Relaxed structures from a DFT study of Al on Si's site at the Si core of the basal 30° Shockley partial in SiC (P63mc)

They can include metastable forms and reference structures, such as a clean host or a free molecule. Learned potentials proposed many of the starting structures, and made any amorphous part.

The defect in the dipole's cell (AlC448Si447, charge +1), relaxed in r2SCAN:
896
Lattice="19.1785 -20.1684 -0.681 18.2296 20.1684 0.7312 0 0 12.3107" pbc="T T T"
C 20.722 -0.31 0.028
Si 11.869 0.265 0.048
Si 17.146 0.312 0.039
Si 20.819 -2.201 0.143
C 15.398 -0.33 0.092
C 17.27 -17.957 0.185
Si 20.836 -17.333 0.19
C 20.887 -15.443 0.245
C 20.897 -5.352 0.245
Si 19.105 -4.729 0.232
C 19.055 -2.832 0.164
C 24.432 -2.789 0.204
Si 15.492 -2.219 0.197
Si 26.227 -2.174 0.208
C 15.553 -15.433 0.28
Si 19.115 -14.808 0.255
C 19.141 -12.913 0.288
C 24.501 -12.928 0.311
Si 15.588 -12.285 0.323
Si 20.927 -12.29 0.289
C 15.592 -10.403 0.324
C 20.932 -10.398 0.301
Si 17.37 -9.771 0.301
Si 22.714 -9.765 0.322
C 17.362 -7.879 0.285
C 22.705 -7.862 0.316
Si 15.582 -7.26 0.299
Si 20.918 -7.245 0.284
C 15.562 -5.375 0.273
Si 13.782 -4.755 0.313
Si 24.476 -4.699 0.281
C 13.743 -2.862 0.278
Si 10.25 -2.318 0.338
C 13.807 -12.901 0.363
C 10.256 -10.391 0.429
C 26.288 -10.406 0.381
Si 12.037 -9.772 0.376
Si 28.071 -9.77 0.446
C 12.033 -7.892 0.357
Si 10.253 -7.283 0.418
Si 26.284 -7.219 0.388
C 10.249 -5.413 0.422
C 26.277 -5.309 0.356
C 28.066 -7.857 0.47
Si 8.479 -4.784 0.496
Si 29.9 -4.689 0.541
C 8.486 -2.906 0.535
C 31.675 -5.355 0.588
Si 4.998 -2.221 0.648
Si 8.666 0.248 0.591
C 3.22 -2.845 0.662
C 29.984 -2.819 0.661
Si 31.746 -2.208 0.69
C 5.073 -0.328 0.746
C 31.849 -0.295 0.823
Si 3.324 0.312 0.773
Si 35.42 0.32 0.828
Si 30.128 0.385 0.864
C 3.424 2.202 0.87
Si 7.05 2.786 0.936
C 8.848 2.114 0.989
C 30.214 2.259 1.023
Si 33.746 2.847 0.952
C 7.09 4.684 0.994
Si 5.304 5.337 0.961
Si 7.112 7.858 1.038
Si 28.501 2.948 1.149
Si 10.698 5.296 1.121
Si 32.024 5.382 1.066
C 10.69 7.21 1.122
C 28.478 4.8 1.169
C 26.708 7.295 1.237
Si 12.472 7.852 1.204
Si 28.486 7.909 1.175
C 12.465 9.753 1.213
Si 24.925 10.402 1.23
C 24.929 12.281 1.224
Si 12.472 12.921 1.241
C 24.996 2.269 1.337
C 12.498 4.683 1.259
C 23.181 4.757 1.332
Si 16.076 5.35 1.33
Si 21.399 5.378 1.35
Si 26.705 5.424 1.25
C 16.053 7.245 1.285
C 21.384 7.266 1.314
Si 17.827 7.877 1.306
Si 23.151 7.901 1.289
C 17.818 9.765 1.293
C 23.149 9.777 1.268
Si 14.248 10.389 1.259
Si 19.595 10.401 1.293
C 14.254 12.289 1.278
C 19.604 12.293 1.299
Si 17.827 12.915 1.306
Si 23.158 12.91 1.27
C 17.853 14.805 1.335
C 23.174 14.792 1.3
Si 16.081 15.437 1.332
Si 21.41 15.431 1.335
C 14.342 2.189 1.426
C 19.708 2.216 1.438
Si 12.524 2.786 1.356
Si 17.916 2.838 1.434
Si 23.21 2.876 1.388
C 17.866 4.726 1.363
C 16.132 17.334 1.392
Si 17.922 17.962 1.41
Si 19.808 0.321 1.547
Si 25.096 0.392 1.483
C 18 19.859 1.489
C 18.063 -0.321 1.582
C 23.379 -0.292 1.555
Si 14.453 0.298 1.604
C 19.93 -17.959 1.715
Si 18.169 -17.328 1.732
C 16.395 -2.846 1.735
C 21.732 -2.819 1.705
Si 18.15 -2.21 1.691
Si 23.502 -2.188 1.704
C 12.664 -0.352 1.696
C 18.216 -15.439 1.788
Si 16.45 -14.803 1.819
Si 21.793 -14.816 1.794
C 21.818 -12.917 1.826
Si 18.254 -12.289 1.832
Si 23.607 -12.296 1.848
C 18.26 -10.401 1.838
Si 20.039 -9.768 1.837
C 14.694 -7.88 1.847
C 20.03 -7.872 1.824
Si 18.248 -7.253 1.817
C 18.225 -5.364 1.782
C 23.58 -5.335 1.82
Si 16.441 -4.739 1.794
Si 21.782 -4.72 1.779
C 27.196 -2.741 1.825
Si 12.828 -2.234 1.809
C 16.471 -12.912 1.852
Si 12.925 -12.272 1.913
C 12.926 -10.398 1.906
C 23.609 -10.398 1.867
Si 14.703 -9.77 1.866
Si 25.393 -9.765 1.911
C 25.386 -7.853 1.917
Si 12.913 -7.264 1.884
Si 23.597 -7.235 1.859
C 12.894 -5.379 1.868
Si 11.113 -4.757 1.944
Si 27.188 -4.678 1.9
Si 9.364 -9.771 1.976
C 9.362 -7.898 1.963
Si 7.589 -7.274 2.023
Si 28.964 -7.229 2.027
C 7.598 -5.4 2.045
C 28.971 -5.325 2.043
C 11.067 -2.832 1.951
Si 5.838 -4.749 2.104
Si 32.582 -4.722 2.149
Si 7.665 -2.259 2.116
Si 29.04 -2.194 2.115
C 5.876 -2.856 2.161
C 32.646 -2.821 2.223
Si 2.348 -2.209 2.212
C 7.826 -0.368 2.195
Si 34.436 -2.204 2.26
C 2.418 -0.314 2.289
Si 0.666 0.318 2.31
Si 6.025 0.287 2.275
C 29.159 -0.27 2.36
C 34.511 -0.305 2.353
Si 32.756 0.332 2.378
C 6.125 2.174 2.442
Si 4.344 2.819 2.426
C 32.845 2.222 2.487
C 4.394 4.712 2.484
Si 9.781 2.726 2.619
Si 31.107 2.878 2.56
C 9.792 4.644 2.624
C 31.126 4.758 2.612
Si 8.001 5.308 2.557
C 8.008 7.22 2.582
C 27.593 2.336 2.714
Si 29.372 5.419 2.694
C 29.374 7.291 2.703
Si 9.793 7.848 2.65
C 9.787 9.754 2.676
Si 11.569 10.391 2.742
Si 27.61 0.537 2.758
C 25.824 4.793 2.811
Si 13.395 5.329 2.8
C 13.376 7.23 2.759
C 24.043 7.284 2.826
Si 15.154 7.866 2.811
Si 20.491 7.888 2.85
Si 25.815 7.908 2.782
C 15.144 9.759 2.806
C 20.486 9.771 2.831
C 25.815 9.778 2.761
Si 16.924 10.395 2.828
Si 22.26 10.405 2.811
C 11.569 12.299 2.767
C 16.932 12.291 2.84
C 22.268 12.291 2.812
Si 15.152 12.915 2.826
Si 20.495 12.916 2.838
C 11.608 2.135 2.898
C 22.356 2.232 2.945
Si 25.821 2.934 2.854
C 15.192 4.713 2.87
C 20.527 4.737 2.901
Si 18.742 5.363 2.895
Si 24.046 5.404 2.856
C 18.721 7.256 2.853
C 15.179 14.807 2.856
C 20.517 14.802 2.868
Si 18.749 15.436 2.883
C 18.795 17.33 2.939
C 17.04 2.206 2.982
Si 15.239 2.824 2.954
Si 20.571 2.85 2.963
C 15.406 -0.334 3.136
C 20.706 -0.311 3.103
C 26.038 -0.267 3.079
Si 17.151 0.311 3.095
Si 22.447 0.338 3.067
C 19.05 -2.834 3.244
Si 20.812 -2.202 3.222
C 17.269 -17.956 3.261
Si 20.837 -17.333 3.266
C 20.888 -15.443 3.322
Si 19.116 -14.809 3.332
C 15.563 -5.376 3.347
C 20.895 -5.354 3.323
Si 19.103 -4.73 3.311
C 13.743 -2.867 3.334
C 24.442 -2.795 3.275
Si 15.491 -2.222 3.261
Si 26.231 -2.169 3.307
Si 11.793 0.255 3.297
C 15.553 -15.432 3.357
C 13.806 -12.9 3.44
C 19.141 -12.913 3.365
C 24.499 -12.925 3.389
Si 15.588 -12.284 3.399
Si 20.927 -12.291 3.366
C 15.592 -10.402 3.399
C 20.931 -10.399 3.378
Si 17.37 -9.771 3.378
Si 22.714 -9.766 3.399
C 12.033 -7.892 3.434
C 17.362 -7.879 3.361
C 22.704 -7.864 3.394
Si 15.583 -7.26 3.376
Si 20.917 -7.247 3.362
C 26.278 -5.307 3.435
Si 13.783 -4.757 3.385
Si 24.474 -4.703 3.359
C 10.256 -10.389 3.506
C 26.287 -10.407 3.459
Si 12.037 -9.771 3.452
Si 28.071 -9.773 3.525
C 28.065 -7.86 3.549
Si 10.253 -7.285 3.486
Si 26.283 -7.222 3.466
C 10.248 -5.416 3.492
Si 8.476 -4.789 3.584
Si 29.887 -4.699 3.611
C 8.475 -2.917 3.646
Si 10.229 -2.316 3.598
C 31.668 -5.345 3.665
C 3.221 -2.844 3.733
C 29.921 -2.785 3.682
Si 5 -2.221 3.717
Si 31.743 -2.197 3.756
C 5.082 -0.327 3.789
Si 3.329 0.311 3.83
Si 8.594 0.262 3.84
C 31.832 -0.292 3.899
Si 35.42 0.322 3.903
C 3.427 2.201 3.944
Si 30.101 0.377 3.99
Si 7.036 2.802 4.021
Si 33.745 2.849 4.03
Si 5.3 5.341 4.04
C 8.812 2.138 4.085
C 30.199 2.254 4.097
C 7.082 4.694 4.073
Si 32.024 5.383 4.144
Si 7.112 7.857 4.116
C 10.219 -0.507 4.161
C 28.48 4.805 4.244
Si 10.7 5.296 4.195
C 10.691 7.21 4.198
Si 28.48 2.949 4.25
C 12.504 4.687 4.33
Si 26.706 5.425 4.33
C 26.708 7.297 4.315
Si 12.473 7.851 4.282
Si 28.486 7.91 4.252
C 12.465 9.752 4.291
C 23.149 9.778 4.345
Si 14.247 10.39 4.337
Si 24.925 10.403 4.307
C 24.929 12.282 4.3
Si 12.47 12.924 4.319
Si 23.158 12.911 4.345
C 24.987 2.259 4.414
Si 12.537 2.796 4.427
C 17.865 4.725 4.442
C 23.179 4.756 4.41
Si 16.074 5.349 4.409
Si 21.399 5.378 4.428
C 16.052 7.245 4.362
C 21.383 7.266 4.391
Si 17.826 7.877 4.384
Si 23.151 7.901 4.367
C 17.818 9.765 4.37
Si 19.595 10.4 4.371
C 14.251 12.293 4.356
C 19.603 12.293 4.377
Si 17.827 12.915 4.384
C 17.853 14.805 4.413
C 23.175 14.792 4.372
Si 16.082 15.437 4.409
Si 21.41 15.432 4.41
C 14.359 2.191 4.498
C 19.705 2.215 4.518
Si 17.913 2.836 4.513
Si 23.21 2.873 4.466
C 16.137 17.334 4.47
Si 17.925 17.963 4.489
C 23.348 -0.295 4.615
Si 19.797 0.32 4.626
Si 25.071 0.37 4.566
C 17.999 19.859 4.566
C 18.044 -0.32 4.662
Si 14.538 0.298 4.667
C 19.933 -17.96 4.791
Si 18.17 -17.329 4.809
C 16.383 -2.843 4.814
C 21.73 -2.823 4.778
Si 18.141 -2.21 4.769
Si 23.498 -2.186 4.777
C 12.849 -0.367 4.753
C 18.216 -15.439 4.866
Si 16.45 -14.802 4.897
Si 21.79 -14.812 4.872
C 16.47 -12.911 4.93
C 21.817 -12.915 4.904
Si 18.253 -12.289 4.91
Si 23.606 -12.297 4.926
C 18.259 -10.401 4.916
C 23.609 -10.399 4.945
Si 14.708 -9.775 4.944
Si 20.039 -9.769 4.915
C 14.705 -7.893 4.925
C 20.028 -7.872 4.902
Si 18.245 -7.253 4.895
Si 23.596 -7.237 4.937
C 12.928 -5.418 4.945
C 18.221 -5.364 4.86
C 23.579 -5.339 4.896
Si 16.435 -4.738 4.873
Si 21.78 -4.722 4.855
C 27.189 -2.74 4.907
Si 12.874 -2.261 4.883
Si 12.926 -12.269 4.989
C 12.928 -10.395 4.984
Si 25.393 -9.766 4.989
C 9.365 -7.89 5.041
C 25.386 -7.853 4.995
Si 12.93 -7.284 4.961
Si 11.154 -4.837 5.019
Si 27.186 -4.674 4.983
C 11.168 -3.008 5.021
Si 9.365 -9.768 5.054
Si 7.588 -7.276 5.102
Si 28.964 -7.231 5.105
C 7.59 -5.405 5.125
C 28.971 -5.322 5.118
Si 5.828 -4.755 5.183
Si 32.581 -4.724 5.227
C 5.844 -2.87 5.241
Si 7.602 -2.251 5.198
Si 29.018 -2.16 5.209
C 32.633 -2.824 5.287
Si 2.356 -2.209 5.289
Si 34.434 -2.204 5.331
C 7.615 -0.358 5.295
C 2.437 -0.313 5.365
C 34.515 -0.305 5.423
Si 0.675 0.317 5.385
Si 5.929 0.303 5.366
C 29.143 -0.255 5.48
Si 32.766 0.333 5.454
C 6.101 2.188 5.522
Si 4.334 2.831 5.506
C 32.845 2.222 5.561
Si 31.103 2.874 5.637
C 4.388 4.719 5.562
Si 8.003 5.308 5.634
Si 9.8 2.739 5.687
C 9.797 4.651 5.701
C 31.126 4.757 5.686
C 8.008 7.22 5.66
Si 9.793 7.846 5.728
C 27.585 2.375 5.786
Si 29.375 5.427 5.767
C 13.374 7.228 5.838
C 29.376 7.298 5.778
C 9.787 9.752 5.753
C 25.816 9.781 5.838
Si 11.569 10.391 5.82
C 11.569 12.3 5.844
C 10.245 -0.515 5.9
Si 25.83 2.937 5.919
C 25.819 4.8 5.887
Si 13.393 5.325 5.881
Si 24.046 5.407 5.932
C 18.722 7.255 5.93
C 24.041 7.286 5.904
Si 15.153 7.865 5.889
Si 20.492 7.887 5.928
Si 25.815 7.91 5.859
C 15.143 9.759 5.883
C 20.486 9.771 5.909
Si 16.924 10.395 5.906
Si 22.261 10.405 5.889
C 16.931 12.291 5.918
C 22.269 12.292 5.889
Si 15.152 12.915 5.904
Si 20.495 12.916 5.916
C 15.178 14.808 5.932
C 20.519 14.803 5.945
C 11.639 2.154 5.957
C 22.358 2.23 6.025
Si 15.235 2.823 6.035
Si 20.573 2.849 6.042
C 15.19 4.712 5.951
C 20.528 4.736 5.979
Si 18.743 5.362 5.972
Si 18.751 15.436 5.961
C 18.802 17.331 6.017
C 25.944 -0.288 6.087
Si 22.447 0.335 6.141
Si 27.581 0.555 6.143
C 17.037 2.206 6.065
C 15.399 -0.33 6.248
C 20.705 -0.313 6.182
Si 11.869 0.265 6.204
Si 17.148 0.312 6.194
C 17.27 -17.957 6.337
Si 20.835 -17.333 6.345
C 19.048 -2.835 6.318
C 24.427 -2.804 6.349
Si 20.81 -2.204 6.296
C 15.553 -15.433 6.434
C 20.887 -15.443 6.4
Si 19.115 -14.809 6.411
C 19.14 -12.914 6.443
Si 20.926 -12.291 6.444
C 17.362 -7.879 6.44
Si 20.917 -7.247 6.439
C 15.562 -5.375 6.429
C 20.894 -5.356 6.4
Si 19.102 -4.731 6.387
Si 24.469 -4.706 6.436
C 13.743 -2.862 6.433
Si 15.491 -2.219 6.352
Si 26.206 -2.156 6.373
C 13.806 -12.899 6.517
C 24.501 -12.929 6.467
Si 15.588 -12.284 6.478
C 15.593 -10.402 6.479
C 20.931 -10.399 6.457
C 26.287 -10.408 6.537
Si 12.037 -9.771 6.531
Si 17.37 -9.771 6.457
Si 22.713 -9.767 6.477
C 12.033 -7.891 6.512
C 22.704 -7.865 6.472
Si 15.583 -7.26 6.455
Si 26.283 -7.221 6.544
C 26.276 -5.306 6.511
Si 13.782 -4.755 6.468
Si 10.25 -2.318 6.493
C 10.257 -10.39 6.584
Si 28.07 -9.773 6.602
C 28.065 -7.861 6.625
Si 10.253 -7.284 6.574
C 10.249 -5.413 6.577
C 31.672 -5.349 6.743
Si 8.479 -4.784 6.651
Si 29.892 -4.702 6.687
C 8.487 -2.906 6.69
C 29.933 -2.797 6.728
Si 8.667 0.248 6.747
C 3.22 -2.845 6.818
Si 4.998 -2.221 6.804
Si 31.753 -2.199 6.832
C 5.072 -0.328 6.901
Si 3.324 0.312 6.928
C 31.874 -0.297 6.972
Si 30.147 0.35 7.049
Si 35.42 0.321 6.979
C 3.424 2.202 7.025
C 8.848 2.114 7.144
Si 7.05 2.786 7.091
Si 33.745 2.848 7.106
C 7.09 4.684 7.149
Si 5.303 5.336 7.117
C 30.203 2.248 7.171
Si 32.023 5.383 7.219
Si 7.112 7.857 7.193
Si 28.486 2.979 7.301
C 28.49 4.829 7.321
Si 10.698 5.295 7.277
C 10.69 7.21 7.277
Si 28.487 7.91 7.33
C 12.498 4.683 7.415
Si 26.71 5.428 7.403
C 16.053 7.245 7.439
C 26.708 7.3 7.392
Si 12.472 7.852 7.36
Si 23.151 7.901 7.445
C 12.465 9.752 7.368
C 17.818 9.765 7.448
C 23.149 9.777 7.424
Si 14.248 10.389 7.415
Si 19.595 10.4 7.449
Si 24.925 10.402 7.385
C 14.253 12.291 7.433
C 24.929 12.281 7.379
Si 12.471 12.922 7.398
Si 23.158 12.91 7.425
C 24.999 2.253 7.49
Si 12.524 2.785 7.511
Si 23.219 2.869 7.542
C 17.866 4.726 7.519
C 23.182 4.754 7.487
Si 16.076 5.35 7.486
Si 21.401 5.376 7.505
C 21.384 7.265 7.469
Si 17.827 7.877 7.461
C 19.604 12.293 7.454
Si 17.827 12.915 7.461
C 17.853 14.805 7.489
C 23.174 14.792 7.455
Si 16.082 15.437 7.486
Si 21.41 15.432 7.49
C 16.137 17.335 7.542
Si 25.07 0.356 7.628
C 14.342 2.189 7.582
C 19.708 2.215 7.596
Si 17.917 2.837 7.59
Si 17.925 17.963 7.563
C 18 19.859 7.64
C 18.064 -0.322 7.741
C 23.346 -0.299 7.706
Si 19.809 0.32 7.706
Si 18.15 -2.211 7.847
Si 14.454 0.298 7.76
C 19.93 -17.96 7.869
Si 18.168 -17.329 7.887
C 18.215 -15.44 7.944
Si 21.793 -14.816 7.949
C 18.225 -5.365 7.939
Si 21.778 -4.723 7.932
C 16.394 -2.846 7.891
C 21.722 -2.825 7.854
Si 23.489 -2.192 7.853
C 12.665 -0.352 7.852
Si 16.449 -14.803 7.974
C 16.47 -12.912 8.007
C 21.818 -12.917 7.981
Si 18.253 -12.289 7.987
Si 23.606 -12.296 8.004
C 18.259 -10.401 7.994
C 23.608 -10.399 8.022
Si 14.704 -9.769 8.022
Si 20.039 -9.769 7.993
C 14.695 -7.88 8.003
C 20.03 -7.872 7.981
Si 12.914 -7.264 8.039
Si 18.248 -7.253 7.973
Si 23.596 -7.237 8.015
C 12.894 -5.379 8.024
C 23.577 -5.34 7.974
Si 16.441 -4.739 7.95
C 27.2 -2.725 7.975
Si 12.829 -2.234 7.965
Si 12.926 -12.27 8.068
C 12.928 -10.396 8.062
Si 9.364 -9.772 8.132
Si 25.393 -9.766 8.066
C 9.362 -7.899 8.118
C 25.385 -7.856 8.071
Si 11.114 -4.757 8.1
Si 27.19 -4.668 8.057
C 11.068 -2.832 8.107
Si 7.589 -7.274 8.178
Si 28.964 -7.23 8.18
C 7.598 -5.4 8.2
C 28.972 -5.329 8.19
Si 5.838 -4.749 8.259
Si 32.585 -4.725 8.307
C 5.876 -2.856 8.317
Si 7.665 -2.259 8.272
Si 29.065 -2.183 8.286
C 7.826 -0.368 8.35
C 32.649 -2.826 8.361
Si 2.347 -2.209 8.367
Si 34.438 -2.205 8.407
C 2.417 -0.314 8.444
Si 6.025 0.287 8.43
C 34.524 -0.307 8.506
Si 0.665 0.318 8.465
Si 32.772 0.327 8.539
Si 27.645 0.544 8.524
C 29.279 -0.295 8.586
C 6.125 2.174 8.598
C 32.85 2.22 8.638
Si 4.344 2.819 8.582
C 4.394 4.712 8.64
Si 31.108 2.875 8.706
Si 8.001 5.308 8.713
C 8.008 7.22 8.738
Si 9.781 2.726 8.774
C 9.792 4.644 8.78
C 31.129 4.759 8.762
Si 29.377 5.427 8.847
Si 9.793 7.848 8.806
C 9.787 9.753 8.831
C 27.624 2.368 8.867
C 13.376 7.23 8.915
C 29.377 7.298 8.861
Si 25.816 7.908 8.937
C 25.815 9.778 8.917
Si 11.569 10.39 8.897
C 11.569 12.298 8.921
Si 25.854 2.928 8.99
C 15.192 4.713 9.025
C 25.829 4.794 8.962
Si 13.395 5.329 8.956
Si 24.052 5.402 9.008
C 18.722 7.255 9.008
C 24.043 7.283 8.981
Si 15.154 7.866 8.966
Si 20.492 7.887 9.005
C 15.144 9.758 8.96
C 20.486 9.771 8.986
Si 16.925 10.394 8.984
Si 22.261 10.405 8.967
C 16.933 12.29 8.995
C 22.268 12.291 8.967
Si 15.153 12.914 8.982
Si 20.495 12.916 8.994
C 15.181 14.806 9.01
C 20.517 14.802 9.023
Si 18.749 15.436 9.039
C 11.608 2.135 9.053
C 17.04 2.205 9.138
C 22.361 2.23 9.102
Si 15.239 2.824 9.11
Si 20.575 2.849 9.12
C 20.529 4.736 9.057
Si 18.744 5.362 9.05
C 18.794 17.33 9.094
C 26.067 -0.251 9.193
Si 22.456 0.337 9.226
C 15.407 -0.334 9.293
C 20.713 -0.312 9.269
Si 17.152 0.311 9.253
C 17.27 -17.958 9.417
Si 20.837 -17.334 9.421
C 19.052 -2.833 9.401
C 24.427 -2.791 9.411
Si 15.492 -2.222 9.417
Si 20.815 -2.203 9.377
C 15.553 -15.434 9.513
C 20.887 -15.443 9.478
Si 19.115 -14.809 9.488
C 19.141 -12.914 9.521
C 24.499 -12.925 9.544
Si 20.926 -12.291 9.522
C 20.931 -10.399 9.534
Si 17.37 -9.771 9.534
C 17.362 -7.879 9.517
Si 15.583 -7.26 9.532
Si 20.918 -7.246 9.518
C 15.563 -5.375 9.504
C 20.895 -5.354 9.48
Si 13.783 -4.757 9.541
Si 19.104 -4.73 9.467
Si 24.475 -4.698 9.507
C 13.744 -2.867 9.49
Si 26.219 -2.154 9.451
Si 11.793 0.255 9.452
C 13.806 -12.901 9.596
Si 15.588 -12.285 9.554
C 15.592 -10.403 9.554
C 26.288 -10.406 9.614
Si 12.037 -9.772 9.607
Si 22.714 -9.766 9.555
C 12.033 -7.892 9.59
C 22.705 -7.864 9.551
Si 10.253 -7.285 9.642
Si 26.283 -7.22 9.617
C 10.248 -5.416 9.648
C 26.275 -5.314 9.579
C 10.257 -10.39 9.663
Si 28.071 -9.77 9.68
C 28.066 -7.857 9.704
Si 8.476 -4.789 9.74
C 31.68 -5.363 9.82
Si 29.904 -4.704 9.755
C 8.475 -2.917 9.801
C 29.981 -2.846 9.752
Si 10.229 -2.316 9.754
C 3.22 -2.844 9.889
Si 4.999 -2.221 9.873
Si 31.743 -2.209 9.903
C 5.081 -0.327 9.945
Si 3.328 0.311 9.985
Si 8.594 0.262 9.996
C 31.876 -0.3 10.064
Si 35.422 0.319 10.062
Si 30.147 0.361 10.118
C 3.427 2.201 10.099
C 8.812 2.138 10.24
C 30.224 2.254 10.245
Si 7.036 2.802 10.176
Si 33.745 2.847 10.184
C 7.082 4.694 10.228
Si 5.3 5.341 10.195
C 10.219 -0.507 10.316
Si 32.024 5.382 10.297
Si 7.112 7.858 10.271
Si 28.508 2.949 10.366
C 28.487 4.807 10.403
Si 10.7 5.296 10.351
C 10.691 7.21 10.353
Si 12.473 7.852 10.437
Si 28.487 7.91 10.409
C 12.465 9.752 10.446
C 12.504 4.687 10.486
Si 26.711 5.422 10.479
C 16.052 7.244 10.518
C 21.384 7.266 10.546
C 26.709 7.295 10.47
Si 17.826 7.877 10.539
Si 23.152 7.901 10.521
C 17.818 9.765 10.525
C 23.15 9.777 10.501
Si 14.249 10.387 10.493
Si 19.595 10.4 10.526
Si 24.925 10.403 10.462
C 14.256 12.286 10.511
C 19.604 12.292 10.532
C 24.929 12.282 10.456
Si 12.475 12.918 10.476
Si 17.827 12.915 10.539
Si 23.158 12.911 10.501
C 23.174 14.792 10.528
C 25.004 2.27 10.563
Si 12.537 2.796 10.582
Si 23.219 2.874 10.616
C 17.865 4.724 10.597
C 23.183 4.756 10.564
Si 16.075 5.348 10.564
Si 21.401 5.377 10.582
C 17.853 14.804 10.568
Si 16.081 15.436 10.565
Si 21.41 15.432 10.565
C 16.133 17.333 10.624
Si 17.922 17.962 10.644
Si 25.121 0.392 10.681
C 14.359 2.191 10.654
C 19.707 2.215 10.673
Si 17.914 2.836 10.668
C 18 19.858 10.724
C 18.048 -0.32 10.821
C 23.395 -0.292 10.785
Si 14.538 0.298 10.822
Si 19.802 0.32 10.785
C 19.933 -17.961 10.948
C 21.737 -2.818 10.934
Si 18.144 -2.209 10.926
Si 23.511 -2.189 10.929
C 12.849 -0.367 10.909
Si 18.17 -17.33 10.965
C 18.216 -15.44 11.022
Si 21.79 -14.812 11.027
C 18.222 -5.363 11.016
Si 16.436 -4.737 11.029
Si 21.784 -4.719 11.01
C 16.385 -2.842 10.97
C 27.1 -2.761 11.027
Si 12.874 -2.26 11.038
Si 16.45 -14.803 11.052
C 16.47 -12.911 11.085
C 21.817 -12.915 11.059
Si 12.926 -12.272 11.146
Si 18.253 -12.289 11.065
Si 23.606 -12.296 11.082
C 12.927 -10.397 11.139
C 18.259 -10.401 11.072
C 23.609 -10.398 11.101
Si 14.708 -9.776 11.099
Si 20.039 -9.768 11.07
Si 25.394 -9.764 11.144
C 14.705 -7.893 11.08
C 20.029 -7.872 11.058
C 25.387 -7.852 11.149
Si 12.93 -7.285 11.117
Si 18.246 -7.252 11.051
Si 23.599 -7.233 11.092
C 12.928 -5.418 11.101
C 23.583 -5.333 11.051
Si 27.172 -4.659 11.125
Si 9.365 -9.768 11.21
C 9.365 -7.891 11.197
Si 11.154 -4.837 11.174
C 11.168 -3.008 11.176
Si 7.588 -7.276 11.257
Si 28.965 -7.218 11.26
C 7.59 -5.405 11.281
C 28.971 -5.31 11.272
Si 5.828 -4.755 11.338
Al 29.018 -2.197 11.346
Si 32.581 -4.728 11.382
C 5.843 -2.87 11.396
C 32.632 -2.829 11.447
Si 7.602 -2.251 11.353
Si 2.354 -2.209 11.445
C 7.614 -0.358 11.45
Si 34.429 -2.207 11.489
C 2.436 -0.314 11.521
Si 0.674 0.316 11.543
Si 5.928 0.303 11.521
C 34.522 -0.308 11.589
C 29.2 -0.201 11.618
Si 32.772 0.325 11.613
C 6.1 2.188 11.678
C 32.851 2.219 11.72
Si 4.333 2.831 11.662
C 4.388 4.72 11.718
Si 9.8 2.74 11.842
Si 31.113 2.876 11.782
C 31.129 4.757 11.844
Si 8.003 5.309 11.789
C 8.008 7.22 11.815
Si 27.633 0.553 11.913
C 27.593 2.353 11.937
C 9.797 4.652 11.856
Si 29.375 5.42 11.923
C 29.375 7.292 11.939
Si 9.793 7.847 11.883
C 9.787 9.753 11.909
C 25.824 4.798 12.042
Si 13.393 5.325 12.036
C 13.374 7.228 11.994
Si 15.153 7.865 12.044
Si 25.816 7.908 12.014
C 15.144 9.757 12.038
C 25.816 9.779 11.994
Si 11.568 10.392 11.975
Si 22.261 10.405 12.044
C 11.568 12.3 11.999
C 22.269 12.292 12.044
C 10.245 -0.515 12.055
C 11.639 2.154 12.112
Si 25.827 2.941 12.075
C 15.19 4.712 12.106
C 20.53 4.736 12.133
Si 18.744 5.362 12.127
Si 24.047 5.406 12.086
C 18.722 7.255 12.085
C 24.043 7.285 12.059
Si 20.492 7.887 12.082
C 20.486 9.771 12.064
Si 16.925 10.394 12.061
C 16.932 12.29 12.073
Si 15.153 12.913 12.059
Si 20.495 12.916 12.071
C 15.18 14.806 12.089
C 20.518 14.803 12.101
Si 18.75 15.436 12.117
C 17.037 2.206 12.219
C 22.364 2.231 12.177
Si 15.235 2.823 12.19
Si 20.575 2.849 12.196
C 18.798 17.331 12.173
C 26.068 -0.256 12.316
Si 22.468 0.339 12.298
